Relaxed surfaces of N2GeCd (I-42d)

Miller indices refer to the conventional cell with roughly a = 5.0 Å, c = 8.1 Å. A slab's termination, or an adsorbate's site, needn't be the most stable one. Unless it was free, the lattice is the bulk crystal's, which may come from another functional.

A (102) slab (14 Cd, 14 Ge and 28 N atoms), relaxed in r2SCAN+rVV10:
56
Lattice="4.911 0 0 0 13.0446 0 0 0 24.5157" pbc="T T F"
N 1.317 3.672 7.063
N 0.862 0.122 7.327
N 1.609 6.682 7.34
Cd 2.25 1.761 7.413
Cd 2.338 11.636 7.508
N 1.268 9.69 7.641
Ge 2.24 5.019 7.658
Ge 2.292 8.258 7.78
N 3.76 8.361 8.821
Cd 0.009 3.185 8.871
Ge 0.053 13.032 8.947
Cd 0.013 6.501 9.009
Ge 0.021 9.811 8.993
N 4.012 11.395 8.985
N 3.424 4.893 9.059
N 3.696 1.351 9.196
N 1.221 0.032 10.448
Ge 2.48 1.395 10.619
N 1.582 3.035 10.602
N 0.917 9.566 10.63
Cd 2.479 11.236 10.637
Ge 2.494 4.637 10.674
Cd 2.477 7.953 10.731
N 1.273 6.043 10.855
N 3.715 4.7 12.062
Cd 0.032 2.79 12.222
N 3.358 1.194 12.258
Ge 0.04 6.064 12.258
N 4.078 7.716 12.258
Ge 0.04 9.368 12.257
Cd 0.032 12.643 12.294
N 3.715 10.733 12.453
N 1.273 9.389 13.66
Cd 2.477 7.48 13.784
Ge 2.494 10.795 13.841
Ge 2.48 0.993 13.896
Cd 2.479 4.196 13.879
N 0.917 5.866 13.885
N 1.582 12.398 13.913
N 1.221 2.356 14.068
N 3.696 1.036 15.319
N 4.012 4.037 15.531
Ge 0.021 5.622 15.522
Cd 0.013 8.931 15.507
N 3.424 10.54 15.456
Ge 0.053 2.401 15.569
Cd 0.009 12.247 15.644
N 3.76 7.071 15.695
Ge 2.292 7.174 16.736
N 1.268 5.743 16.874
Ge 2.24 10.413 16.858
Cd 2.338 3.797 17.008
Cd 2.25 0.627 17.103
N 0.862 2.266 17.189
N 1.609 8.75 17.175
N 1.317 11.76 17.453

A (116) slab (16 Cd, 16 Ge and 32 N atoms), relaxed in r2SCAN+rVV10 with the first 26 atoms held:
64
Lattice="6.9452 0 0 0 11.2673 0 0 0 24.0607" pbc="T T F"
N 1.5 3.08 10.076
N 0.237 8.714 10.076
N 5.445 2.643 10.257
N 3.236 8.276 10.257
Ge 0 3.27 11.159
Cd 3.473 3.27 11.159
Ge 1.736 8.904 11.159
Cd 5.209 8.904 11.159
N 3.709 5.503 11.399
N 4.972 11.137 11.399
N 6.709 5.065 11.579
N 1.973 10.699 11.579
Cd 0 0.059 12.481
Ge 3.473 0.059 12.481
Cd 1.736 5.693 12.481
Ge 5.209 5.693 12.481
N 0.237 2.292 12.722
N 1.5 7.926 12.722
N 3.236 1.855 12.902
N 5.445 7.488 12.902
Ge 1.736 2.482 13.804
Cd 5.209 2.482 13.804
Ge 0 8.116 13.804
Cd 3.473 8.116 13.804
N 4.972 4.715 14.045
N 3.709 10.349 14.045
Ge 3.951 1.8 7.259
Cd 6.814 1.76 7.309
N 0.28 3.835 7.328
Cd 1.868 7.393 7.309
Ge 4.73 7.434 7.259
N 1.456 9.469 7.328
N 3.251 3.401 7.627
N 5.431 9.035 7.627
Cd 5.254 4.187 8.218
Cd 3.427 9.821 8.218
Ge 1.716 4.016 8.422
Ge 0.021 9.649 8.422
N 3.71 0.681 8.786
N 4.972 6.314 8.786
N 6.713 0.205 8.889
N 1.969 5.838 8.889
Ge 5.223 0.848 9.838
Cd 1.738 0.857 9.762
Ge 3.458 6.482 9.838
Cd 6.943 6.491 9.762
N 1.995 4.262 14.369
N 6.687 9.896 14.369
Cd 0.036 4.986 15.143
Ge 3.532 4.951 15.122
Cd 1.7 10.619 15.143
Ge 5.149 10.585 15.122
N 1.359 1.596 15.469
N 0.377 7.23 15.469
N 5.342 1.04 15.674
N 3.339 6.674 15.674
Cd 3.336 1.692 16.36
Cd 5.346 7.326 16.36
N 5.705 3.644 16.574
N 4.495 3.653 16.552
N 2.976 9.277 16.574
N 4.187 9.287 16.552
Ge 6.821 1.569 16.791
Ge 1.861 7.203 16.791
